Relaxed point defects in Ag2ZnGeTe4 (I-4)

Each is one defect in a periodic cell, named by the atoms that it adds and removes. Nearby atoms may have rearranged, and its site needn't be the most stable one. Unless it was free, the lattice is the bulk crystal's, which may come from another functional.

V in place of one Ge atom (Ag12Ge5Te24VZn6, charge +1), relaxed in HSE06:
48
Lattice="-9.4791 3.1597 -6.0026 -3.1597 9.4791 6.0026 3.1597 9.4791 -6.0026" pbc="T T T"
Ag -6.384 9.478 -8.996
Ge -3.165 12.64 -9.003
Ag -6.335 15.787 -8.984
Te -7.935 7.755 -7.499
Te -4.688 11.142 -7.531
Te -7.939 14.085 -7.466
Ag -9.476 3.174 -6.003
Zn -6.34 6.302 -5.989
Ag -3.114 9.444 -6.023
Ag -9.468 9.499 -5.993
Zn -6.302 12.579 -6.031
Ag -3.185 15.767 -5.961
Te -7.773 4.701 -4.489
Te -4.858 7.919 -4.524
Te 1.442 7.954 -4.511
Te -7.736 11.006 -4.482
Te -1.427 10.995 -4.517
Te -4.945 14.238 -4.409
Te -7.724 17.326 -4.43
Ag -3.182 6.303 -2.992
Ge -6.302 9.446 -2.998
Ge -0.002 9.471 -2.975
Ag -9.463 12.614 -3.007
Ag -3.088 12.617 -2.993
V -6.329 15.789 -3.044
Te -7.811 14.426 -1.593
Te -4.796 17.177 -1.649
Te -1.544 1.727 -1.497
Te -4.794 4.608 -1.479
Te -7.868 8.009 -1.493
Te -1.56 8.018 -1.502
Te -11.094 10.943 -1.498
Te -4.775 10.945 -1.52
Te -1.552 14.381 -1.509
Zn -3.161 3.171 -0.002
Zn -9.491 9.489 -0.028
Zn -3.164 9.494 -0.006
Ag -6.339 12.627 -0.003
Ag -0.028 12.668 0.018
Zn -3.16 15.82 0.004
Te -1.706 4.776 1.499
Te -4.615 7.861 1.501
Te -8.054 11.101 1.486
Te -1.707 11.095 1.518
Te -4.621 14.192 1.482
Ge -3.144 6.329 2.985
Ag -6.3 9.54 2.97
Ge -3.172 12.645 2.988

V in place of one Ge atom (Ag12Ge5Te24VZn6, atomic moments summing to 1 μB), relaxed in HSE06:
48
Lattice="-9.4791 3.1597 -6.0026 -3.1597 9.4791 6.0026 3.1597 9.4791 -6.0026" pbc="T T T"
Ag -6.367 9.456 -9.003
Ge -3.17 12.621 -9.004
Ag -6.352 15.79 -8.952
Te -7.93 7.742 -7.49
Te -4.69 11.128 -7.527
Te -7.948 14.065 -7.447
Ag -9.478 3.168 -6
Zn -6.333 6.263 -5.991
Ag -3.108 9.44 -6.006
Zn -6.285 12.579 -6.021
Ag -3.189 15.752 -5.967
Te -7.793 4.699 -4.462
Te -4.88 7.921 -4.525
Te 1.452 7.942 -4.495
Te -7.755 10.993 -4.495
Te -1.432 11.007 -4.497
Te -4.9 14.186 -4.464
Te -7.749 17.36 -4.476
Ag -3.18 6.303 -3.013
Ge -6.318 9.443 -2.999
Ge 0.004 9.47 -2.981
Ag -9.455 12.63 -3
Ag -3.121 12.611 -2.987
V -6.321 15.778 -3.045
Te -4.77 17.208 -1.585
Te -1.545 1.723 -1.502
Te -4.787 4.602 -1.498
Te -7.874 8.018 -1.481
Te -1.561 8.017 -1.51
Te -4.781 10.918 -1.5
Te -11.104 10.952 -1.525
Te -7.86 14.384 -1.542
Te -1.567 14.373 -1.506
Zn -3.166 3.165 -0.004
Ag -0.001 6.321 0.002
Zn -9.522 9.492 -0.028
Zn -3.163 9.48 0
Ag -6.341 12.633 -0.012
Ag -0.023 12.676 0.02
Zn -3.165 15.841 -0.006
Te -1.717 4.771 1.507
Te -4.625 7.854 1.497
Te -8.053 11.097 1.479
Te -1.712 11.097 1.511
Te -4.611 14.187 1.473
Ge -3.168 6.321 2.991
Ag -6.32 9.521 2.994
Ge -3.17 12.648 2.989

V in place of one Ge atom (Ag12Ge5Te24VZn6, charge -1, atomic moments summing to 1.8 μB), relaxed in HSE06:
48
Lattice="-9.4791 3.1597 -6.0026 -3.1597 9.4791 6.0026 3.1597 9.4791 -6.0026" pbc="T T T"
Ag -6.304 12.637 -11.987
Ag -6.339 9.437 -9.004
Ge -3.16 12.614 -9.004
Ag -6.362 15.821 -8.929
Te -7.931 7.747 -7.474
Te -4.681 11.128 -7.526
Te -7.949 14.063 -7.445
Zn -6.332 6.235 -5.994
Ag -9.473 9.499 -6.004
Ag -3.095 9.455 -5.993
Zn -6.245 12.606 -6.023
Ag -3.167 15.758 -5.997
Zn -6.386 18.98 -6.025
Te -4.894 7.933 -4.544
Te 1.47 7.928 -4.474
Te -7.74 11.015 -4.511
Te -1.425 11.028 -4.483
Te -4.861 14.188 -4.515
Te -7.777 17.384 -4.532
Te -7.802 4.708 -4.429
Ag -3.164 6.324 -3.053
Ge -6.319 9.457 -3.008
Ge 0.02 9.478 -2.995
Ag -9.444 12.644 -3.01
Ag -3.147 12.629 -3.005
V -6.335 15.783 -3.049
Ag -3.167 18.983 -2.968
Te -11.102 10.965 -1.552
Te -1.531 1.719 -1.5
Te -4.757 4.607 -1.528
Te -7.867 8.046 -1.472
Te -1.558 8.029 -1.522
Te -4.783 10.93 -1.503
Te -7.894 14.345 -1.499
Te -1.569 14.369 -1.514
Te -4.748 17.23 -1.525
Zn -3.159 3.166 -0.01
Zn -3.169 9.485 -0.009
Ag -6.345 12.637 0.003
Ag -0.02 12.68 0.01
Zn -3.158 15.857 -0.014
Te -1.719 4.787 1.501
Te -4.626 7.869 1.49
Te -8.047 11.083 1.49
Te -1.715 11.096 1.494
Te -4.584 14.176 1.471
Ge -3.181 6.328 2.99
Ge -3.152 12.647 2.993
